Relaxed structures: Pm-3m TiRu(110) on Fm-3m TbAs(100)

4 cells of TiRu(110) on 3 of TbAs(100), with [001] along [001]; the film is strained by +0.8% and −5.0% in the plane and +0.8% along its normal. The learned potential PET-MAD placed the film on the substrate, for up to three pairs of terminations. DFT then relaxed up to 6 Å on each side of the interface, with the rest of the substrate held and the rest of the film rigid, and the same atoms of each slab alone.

The interface (12 As, 24 Ru, 12 Tb and 24 Ti atoms), relaxed in r2SCAN+rVV10:
72
Lattice="4.1182 4.1182 0 -8.2364 4.1182 0 0 0 35.84" pbc="T T F"
As -0.001 0.005 6.823
As -4.119 4.123 6.823
As -0.001 4.123 6.823
Tb -2.062 2.065 6.963
Tb 2.056 2.065 6.963
Tb -2.062 6.183 6.963
Tb 0 0.003 9.756
As -2.062 2.062 9.785
As 2.056 2.062 9.785
Tb -4.119 4.122 9.756
Tb 0 4.122 9.756
As -2.062 6.18 9.785
As -4.134 4.134 12.618
As -4.106 8.227 12.618
Tb -2.061 2.062 12.688
Tb 2.053 2.068 12.654
As -0.002 4.121 12.69
Tb -2.057 6.174 12.654
Tb -0.021 0.018 15.403
Tb -4.101 4.104 15.403
As -2.06 2.062 15.55
Tb 0 4.12 15.584
As -6.154 6.149 15.877
As -2.085 6.208 15.876
Ti 0.511 1.588 18.11
Ru -2.06 2.057 18.067
Ti -4.631 2.529 18.11
Ti 2.531 3.607 18.111
Ti -2.532 4.626 18.11
Ru -5.117 5.116 18.148
Ru -3.122 7.236 18.148
Ru -0.001 4.117 18.375
Ru -0.52 0.519 20.294
Ru 1.561 2.555 20.33
Ti -1.033 3.087 20.343
Ru -3.6 3.596 20.294
Ti -6.178 4.117 20.27
Ti 1.031 5.146 20.343
Ru -1.563 5.678 20.329
Ti -4.119 6.176 20.273
Ti 0.522 1.533 22.503
Ru -2.06 2.057 22.508
Ti -4.642 2.582 22.503
Ti 2.581 3.593 22.506
Ru -0.001 4.116 22.516
Ti -2.584 4.64 22.506
Ru -5.145 5.142 22.5
Ru -3.093 7.209 22.5
Ru -0.516 0.512 24.668
Ru 1.544 2.571 24.668
Ti -1.03 3.087 24.701
Ru -3.604 3.601 24.668
Ti -6.178 4.117 24.701
Ti 1.029 5.146 24.701
Ru -1.545 5.66 24.668
Ti -4.119 6.176 24.701
Ti 0.516 1.545 26.923
Ru -2.058 2.057 26.856
Ti -4.632 2.574 26.923
Ti 2.575 3.604 26.923
Ru 0.002 4.116 26.856
Ti -2.573 4.633 26.923
Ru -5.146 5.146 26.856
Ru -3.087 7.205 26.856
Ru -0.51 0.51 28.9
Ru 1.549 2.57 28.9
Ru -3.599 3.599 28.9
Ru -1.54 5.658 28.9
Ti -1.024 3.091 29.084
Ti -6.172 4.121 29.084
Ti 1.035 5.151 29.084
Ti -4.112 6.18 29.084

The strained slab of Pm-3m TiRu(110) alone (24 Ru and 24 Ti atoms), relaxed in r2SCAN+rVV10:
48
Lattice="4.1182 4.1182 0 -8.2364 4.1182 0 0 0 24" pbc="T T F"
Ti 0.514 1.539 6.492
Ti -4.633 2.568 6.492
Ti 2.573 3.598 6.492
Ti -2.574 4.627 6.492
Ru -2.059 2.053 6.657
Ru 0 4.112 6.657
Ru -5.148 5.142 6.657
Ru -3.089 7.201 6.657
Ru -0.515 0.509 8.718
Ru 1.544 2.568 8.718
Ti -1.03 3.083 8.681
Ru -3.604 3.598 8.718
Ti -6.178 4.113 8.681
Ti 1.029 5.142 8.681
Ru -1.545 5.657 8.718
Ti -4.119 6.172 8.681
Ti 0.514 1.539 10.89
Ru -2.06 2.053 10.907
Ti -4.634 2.568 10.89
Ti 2.573 3.598 10.89
Ru -0.001 4.112 10.907
Ti -2.575 4.627 10.89
Ru -5.148 5.142 10.907
Ru -3.089 7.201 10.907
Ru -0.516 0.509 13.059
Ru 1.544 2.568 13.059
Ti -1.031 3.083 13.091
Ru -3.604 3.597 13.059
Ti -6.178 4.113 13.091
Ti 1.029 5.143 13.091
Ru -1.545 5.656 13.059
Ti -4.119 6.172 13.091
Ru -2.058 2.054 15.246
Ru 0.002 4.113 15.246
Ru -5.146 5.142 15.246
Ru -3.087 7.201 15.246
Ti 0.516 1.541 15.314
Ti -4.632 2.571 15.314
Ti 2.575 3.6 15.314
Ti -2.573 4.63 15.314
Ru -0.51 0.507 17.291
Ru 1.549 2.566 17.291
Ru -3.599 3.595 17.291
Ru -1.54 5.654 17.291
Ti -1.024 3.088 17.474
Ti -6.172 4.117 17.474
Ti 1.035 5.147 17.474
Ti -4.112 6.176 17.474
